Relaxed structures: amorphous In17S53Se30

A learned potential made each cell by melting and quenching, and DFT then relaxed it at 0 K.

A cell of the glass, with its volume free (In16S51Se29), relaxed in r2SCAN+rVV10:
96
Lattice="13.7927 0 0 0 13.7927 0 0 0 13.7927" pbc="T T T"
Se 5.327 2.075 0.139
Se 2.655 5.023 0.262
S 4.786 13.712 0.472
Se 11.699 10.229 0.591
Se 1.189 1.743 0.662
S 1.121 13.303 0.843
Se 9.041 1.546 0.908
S 11.735 12.417 0.92
S 12.121 5.72 1.184
S 2.655 8.717 1.222
S 4.718 8.759 1.49
Se 8.421 9.574 1.867
S 10.99 1.748 2.029
S 13.381 12.821 2.098
S 5.964 2.776 2.164
S 10.6 9.268 2.238
S 13.595 5.068 2.41
Se 3.616 5.393 2.402
Se 5.337 10.605 2.381
S 4.203 3.351 3.009
Se 7.954 12.308 3.516
Se 3.736 0.035 3.613
S 2.083 10.564 3.704
S 0.379 9.516 3.81
Se 10.004 5.928 3.986
Se 10.693 1.149 4.095
S 13.486 6.133 4.215
Se 1.366 7.503 4.318
S 7.17 0.441 4.441
S 11.194 12.749 4.366
S 5.795 9.98 4.703
S 5.902 6.725 4.757
S 1.586 3.011 4.872
Se 7.309 3.726 4.943
S 9.481 4.09 5.027
S 2.102 13.551 5.021
S 4.686 8.325 5.082
S 9.472 11.883 5.052
S 5.354 0.182 5.276
S 2.307 11.559 5.552
S 13.443 2.736 5.757
Se 9.771 7.531 5.762
S 2.545 4.295 6.06
In 4.985 11.618 6.739
In 6.687 5.45 6.825
S 12.93 7.661 7.102
S 11.032 6.73 7.332
Se 13.501 4.072 7.442
Se 10.304 1.439 7.562
S 6.245 2.368 8.1
Se 2.025 3.588 8.127
Se 7.29 12.36 8.069
S 13.789 0.34 8.242
S 11.067 11.301 8.247
S 0.973 10.361 8.313
S 3.624 13.269 8.266
S 8.595 5.245 8.454
Se 4.694 9.64 8.45
S 5.029 6.097 8.715
S 13.736 6.766 8.752
S 8.409 8.685 8.774
In 8.637 2.781 9.07
In 9.69 13.196 9.179
In 12.145 1.855 9.539
In 5.714 0.288 9.557
In 13.246 11.997 9.585
In 2.921 11.187 9.715
In 5.173 3.853 9.807
In 1.836 0.854 9.888
In 6.878 10.376 9.969
In 7.202 6.84 10.056
In 10.458 9.629 10.062
In 0.449 8.749 10.202
S 8.046 0.78 10.736
S 10.516 3.417 10.842
Se 10.977 6.883 10.858
Se 0.402 2.961 11.033
Se 3.981 1.932 11.061
S 11.487 13.659 11.078
S 5.287 12.106 11.281
S 1.482 12.599 11.275
S 12.598 10.19 11.359
Se 7.151 4.558 11.538
Se 2.761 8.931 11.475
S 8.937 11.026 11.57
S 6.264 8.499 11.773
S 13.136 6.535 11.929
In 9.957 1.461 12.301
Se 9.713 6.836 12.788
S 4.175 6.163 12.914
S 13.423 2.445 13.101
In 8.345 9.1 13.075
Se 6.278 12.479 13.246
Se 2.163 10.141 13.43
Se 6.08 5.23 13.527
S 12.928 7.241 13.77

A cell of the glass, with its volume free (In18S55Se31), relaxed in r2SCAN+rVV10:
104
Lattice="14.0234 0 0 0 14.0234 0 0 0 14.0234" pbc="T T T"
Se 3.21 5.46 0.025
In 11.881 8.148 0.091
S 9.809 9.727 0.178
Se 12.906 0.244 0.321
In 5.819 5.517 0.365
In 4.095 0.242 0.455
In 1.65 7.548 0.751
Se 8.851 13.859 0.773
S 13.907 9.589 1.063
S 5.368 12.208 1.241
Se 10.733 2.767 1.36
S 7.24 7.371 1.394
In 9.316 5.998 1.487
S 3.377 9.088 1.982
In 13.139 5.473 2.062
In 6.48 2.63 2.329
S 12.617 3.071 2.459
In 2.982 4.604 2.522
S 11.303 7.151 2.462
Se 7.536 0.235 2.661
S 4.159 1.186 2.798
Se 9.108 3.784 2.817
S 13.121 12.583 2.849
Se 2.177 2.177 2.963
In 1.362 10.08 3.113
S 8.277 11.004 3.145
Se 5.474 4.88 3.247
S 1.225 6.325 3.151
S 1.068 12.571 3.329
Se 10.293 13.933 3.919
S 9.899 11.608 4.161
S 3.886 12.066 4.351
S 6.816 10.598 4.55
S 12.386 13.716 4.453
Se 0.047 8.729 4.924
S 5.764 12.339 4.994
Se 4.129 7.748 5.05
Se 13.885 3.201 5.383
S 6.715 1.85 5.47
Se 7.993 7.324 5.487
S 12.873 10.445 5.573
Se 9.934 8.579 5.808
S 2.954 10.963 5.933
S 12.511 6.075 6.045
Se 8.614 2.768 6.115
S 5.09 2.88 6.168
Se 11.928 3.918 6.449
S 3.872 6.092 6.402
S 4.274 9.566 6.48
Se 1.643 5.935 6.751
S 1.365 3.76 6.935
Se 11.255 7.347 7.295
S 13.645 10.98 7.426
S 7.077 7.495 7.51
S 9.299 13.785 7.466
S 7.432 12.852 7.66
Se 0.974 0.325 7.751
S 12.785 0.665 7.76
S 7.922 10.922 7.758
S 4.52 1.917 7.897
S 8.912 1.66 8.044
S 6.969 5.6 8.252
Se 11.712 11.342 8.459
S 8.789 4.999 8.994
S 0.436 8.485 8.992
S 0.319 6.565 9.419
S 4.265 7.766 9.436
Se 4.831 11.439 9.365
Se 12.14 13.471 9.435
S 1.596 1.366 9.537
Se 4.996 3.089 9.676
S 3.085 4.336 9.693
S 11.292 3.197 10.032
In 2.679 9.599 10.043
In 7.235 10.476 10.25
S 1.026 11.528 10.348
Se 12.374 6.307 10.552
S 8.925 8.639 10.592
Se 3.467 6.199 10.755
S 12.811 4.241 11.066
Se 8.823 12.451 11.163
S 10.518 1.849 11.28
Se 4.187 12.479 11.422
In 1.699 13.772 11.448
In 8.445 4.938 11.478
S 12.486 9.161 11.763
In 10.311 10.41 11.832
S 6.486 6.342 12.033
S 5.665 13.988 12.04
Se 8.529 2.499 12.377
S 13.755 1.515 12.605
S 2.416 9.062 12.551
Se 3.153 2.01 12.697
S 6.27 10.024 12.708
In 0.305 10.663 12.727
Se 12.342 12.51 12.956
S 10.055 6.181 13.087
In 8.097 8.114 13.051
S 1.144 2.809 13.265
In 7.23 12.324 13.44
S 13.68 6.26 13.765
S 6.327 3.077 13.905
Se 1.973 12.676 13.941
In 3.932 10.595 13.983

A cell of the glass, with its volume free (In16S51Se29), relaxed in r2SCAN+rVV10:
96
Lattice="13.6823 0 0 0 13.6823 0 0 0 13.6823" pbc="T T T"
S 3.801 0.736 0.047
Se 9.771 6.872 0.237
In 7.639 8.737 0.268
In 5.446 12.585 0.567
In 11.472 8.958 0.651
S 6.848 3.12 1
Se 13.657 6.925 1.136
Se 12.86 11.119 1.362
S 3.005 4.576 2.008
In 3.168 8.684 2.035
S 9.997 13.199 1.962
S 8.411 11.909 2.076
S 3.792 11.16 2.236
S 0.378 1.881 2.253
S 5.615 2.514 2.507
S 12.235 6.203 2.641
Se 5.275 7.358 2.768
Se 6.935 9.051 2.819
Se 2.003 12.401 2.762
Se 6.733 13.159 2.869
Se 1.199 3.891 3.023
Se 11.637 12.177 3.047
Se 12.12 2.401 3.076
S 4.641 4.149 3.216
S 11.279 7.856 3.198
Se 0.898 8.239 3.275
S 8.5 6.077 3.777
S 3.066 0.242 3.919
S 9.796 4.672 4.482
In 5.609 11.274 4.487
S 9.375 9.712 4.784
S 0.634 9.988 4.951
S 7.865 1.808 5.4
Se 12.439 2.017 5.416
S 11.241 5.583 5.615
Se 2.716 5.659 5.65
S 4.828 9.119 5.562
In 8.109 7.721 5.712
Se 3.794 12.829 5.7
S 10.891 0.511 5.917
S 7.019 3.534 6.059
Se 10.856 10.641 6.098
Se 12.702 9.069 6.155
Se 7.728 11.76 6.217
S 3.959 2.44 6.378
S 9.362 1.439 6.846
S 2.453 3.694 6.779
In 2.057 10.92 7.009
S 0.28 12.708 7.092
Se 6.137 6.964 7.211
S 2.278 6.953 7.344
S 5.642 2.934 7.476
Se 4.492 10.106 7.515
S 0.27 6.554 7.573
S 6.465 12.928 7.573
Se 10.825 5.06 7.724
S 1.266 0.467 8.094
Se 9.614 6.924 8.465
S 11.269 8.545 8.728
S 7.134 5.756 8.788
S 7.529 13.464 9.122
Se 1.281 9.847 9.467
Se 7.824 9.747 9.711
Se 11.136 11.878 9.748
In 13.419 7.705 9.816
S 4.25 11.865 10.106
S 4.327 1.775 10.242
Se 0.597 0.412 10.261
S 3.491 3.631 10.343
S 4.276 7.783 10.276
In 6.837 7.462 10.629
S 13.6 3.982 10.791
S 7.444 3.088 10.9
In 10.205 9.501 11.023
In 6.603 11.695 11.025
In 13.581 11.453 11.14
S 10.725 13.35 11.328
Se 9.784 6.853 11.544
In 3.336 9.871 11.521
In 2.912 13.535 11.513
Se 0.605 5.96 11.553
S 12.609 9.215 11.995
S 8.752 3.877 12.154
S 3.516 4.012 12.389
In 4.037 6.489 12.407
S 13.453 2.973 12.531
In 5.722 2.102 12.624
S 12.142 13.112 12.709
Se 7.378 13.562 12.683
S 1.838 11.541 12.784
S 10.006 2.354 12.914
S 6.485 6.633 13.01
S 5.596 10.304 13.061
S 9.433 10.387 13.296
S 2.427 8.114 13.38
Se 11.635 3.637 13.649

A cell of the glass, with its volume free (In18S55Se31), relaxed in r2SCAN+rVV10:
104
Lattice="14.2353 0 0 0 14.2353 0 0 0 14.2353" pbc="T T T"
S 5.204 4.04 0.115
S 7.862 0.457 0.152
S 4.673 7.345 0.443
S 8.143 8.741 0.438
In 2.388 10.472 0.355
Se 9.965 11.786 0.428
S 4.641 0.174 0.897
Se 12.654 8.608 0.924
S 1.16 5.498 0.993
In 13.767 3.433 1.096
S 11.642 4.844 1.409
In 5.828 9.089 1.913
In 10.135 9.306 1.918
In 2.561 1.391 1.983
Se 0.048 9.926 2.013
S 6.908 11.484 2.122
In 4.805 5.498 2.289
S 10.63 12.793 2.338
In 9.201 5.422 2.464
Se 3.496 10.181 2.683
In 12.476 6.674 2.768
Se 2.184 13.305 3.061
Se 3.901 3.189 3.38
Se 0.159 2.603 3.482
In 1.653 4.78 3.476
S 6.891 5.857 3.597
S 10.236 7.456 3.645
In 1.67 8.433 3.683
S 10.026 11.323 3.68
S 9.009 3.28 3.806
S 10.827 2.471 4.041
S 6.372 12.009 3.979
S 3.343 6.588 4.064
Se 0.108 13.263 4.069
Se 6.725 8.087 4.169
S 14.18 6.612 4.456
Se 11.804 10.495 4.911
S 6.256 10.504 5.245
S 11.422 13.913 5.437
S 1.479 9.894 5.743
S 9.213 0.064 5.794
Se 11.875 3.53 5.756
S 0.55 0.126 5.969
Se 5.411 1.193 6.092
S 3.34 12.546 6.313
S 11.817 12.267 6.41
Se 1.69 4.375 6.503
S 8.676 6.318 6.512
Se 13.766 9.252 6.504
Se 2.71 2.272 6.71
S 8.649 12.638 6.66
S 9.479 8.096 7.14
Se 4.382 8.47 7.208
S 1.499 13.092 7.215
S 4.902 13.449 7.165
S 10.389 3.445 7.376
S 7.939 9.345 7.543
S 6.664 1.913 7.64
S 7.547 5.565 8.051
S 2.628 7.604 8.264
S 10.613 1.667 8.422
Se 2.77 5.473 8.421
In 6.34 7.641 8.704
Se 13.732 10.044 8.717
Se 9.267 12.632 8.858
Se 3.02 2.126 8.972
Se 3.707 10.781 9.21
S 13.757 7.996 9.639
S 14.088 4.173 9.676
Se 7.261 11.81 9.728
In 5.444 1.177 9.822
Se 13.706 2 10.004
S 11.487 2.033 10.227
S 10.769 5.415 10.363
Se 2.797 12.684 10.364
S 9.454 6.898 10.537
S 10.518 8.754 10.642
Se 6.169 4.719 10.818
S 13.131 12.928 10.802
S 6.383 13.384 10.965
Se 7.276 2.674 11.183
S 6.043 8.082 11.184
Se 11.268 11.915 11.317
S 0.399 5.141 11.366
Se 2.665 5.217 11.428
Se 12.497 8.35 11.415
In 4.072 9.6 11.474
In 0.825 11.567 11.685
S 3.877 1.398 11.904
S 11.267 5.062 12.401
Se 1.581 9.105 12.414
In 6.189 6.142 13.016
In 3.697 13.3 13.016
S 9.411 0.632 13.119
S 9.653 4.149 13.108
S 11.591 11.066 13.318
S 4.753 10.984 13.446
In 5.859 1.724 13.458
S 12.364 1.996 13.518
In 2.7 4.106 13.733
S 1.352 12.684 13.89
S 1.359 2.048 14.072
S 10.487 2.149 14.093
Se 8.622 6.573 14.21

A cell of the glass, with its volume free (In16S51Se29), relaxed in r2SCAN+rVV10:
96
Lattice="13.6537 0 0 0 13.6537 0 0 0 13.6537" pbc="T T T"
S 0.275 5.723 0.055
S 11.849 0.172 0.161
S 12.305 11.951 0.707
In 11.971 4.343 0.822
Se 7.51 9.726 1.156
Se 10.922 8.106 1.324
Se 4.043 10.005 1.332
S 2.095 13.032 1.288
In 13.507 7.797 1.396
In 6.582 12.136 1.408
S 8.619 0.04 1.541
S 6.285 2.963 1.519
In 4.114 1.076 1.588
In 1.755 4.203 1.63
In 8.437 4.77 1.823
Se 3.769 5.947 1.836
S 13.427 2.599 1.903
S 5.714 8.688 1.926
Se 10.761 6.029 2.523
S 11.261 11.564 2.701
S 1.287 12.703 3.139
S 1.232 10.664 3.255
In 7.49 1.289 3.456
S 3.105 2.636 3.542
S 9.457 3.007 3.5
Se 5.374 13.252 3.457
In 5.07 4.419 3.561
Se 3.305 10.063 3.698
S 7.175 5.876 3.758
S 0.445 7.385 3.84
S 11.267 13.231 3.78
S 0.864 5.414 4.059
Se 8.965 9.531 4.159
Se 12.728 4.131 4.636
S 6.138 2.757 5.268
S 7.104 9.888 5.318
S 12.664 13.042 5.316
In 8.313 4.177 5.376
Se 8.757 0.307 5.784
S 12.231 9.707 5.755
Se 10.384 8.571 5.858
In 3.751 2.148 6.038
Se 4.314 5.874 5.985
S 2.226 10.306 6.204
S 6.845 13.027 6.603
S 2.624 13.633 6.705
S 2.907 4.528 6.818
Se 11.834 11.656 6.802
Se 12.926 3.754 6.93
S 7.486 11.128 6.914
S 9.029 2.106 7.036
Se 8.507 6.097 7.23
S 3.796 10.4 7.345
S 13.474 6.808 7.592
S 11.881 5.421 7.883
Se 6.368 5.508 7.856
Se 3.842 12.748 8.252
S 4.933 2.637 8.533
S 6.537 8.797 8.729
S 12.035 0.329 8.821
S 13.105 8.371 8.765
S 1.808 2.116 9.131
S 2.887 9.535 9.124
In 7.377 2.117 9.312
S 5.844 7.011 9.511
S 9.471 3.586 9.6
Se 7.901 13.284 9.731
S 3.672 1.625 9.886
S 9.597 9.577 9.967
Se 0.838 3.782 10.183
S 7.568 9.768 10.19
S 12.278 12.476 10.21
S 0.6 12.015 10.32
In 10.882 1.755 10.512
S 0.357 7.778 10.556
Se 10.462 6.396 10.804
Se 3.755 10.432 10.883
S 3.923 5.464 11.522
S 10.166 8.414 11.57
Se 1.809 13.334 11.585
Se 9.263 13.608 11.64
S 6.67 3.124 11.658
Se 12.935 2.899 11.767
In 8.666 4.784 11.859
Se 13.079 9.383 11.87
Se 4.943 8.677 11.978
S 3.269 7.216 12.276
Se 5.384 13.391 13.102
In 7.52 1.321 13.265
Se 2.909 2.633 13.415
S 11.116 10.686 13.391
In 5.237 4.747 13.534
Se 1.101 9.557 13.502
In 0.599 1.138 13.578
S 9.84 3.312 13.577
S 7.374 6.174 13.573
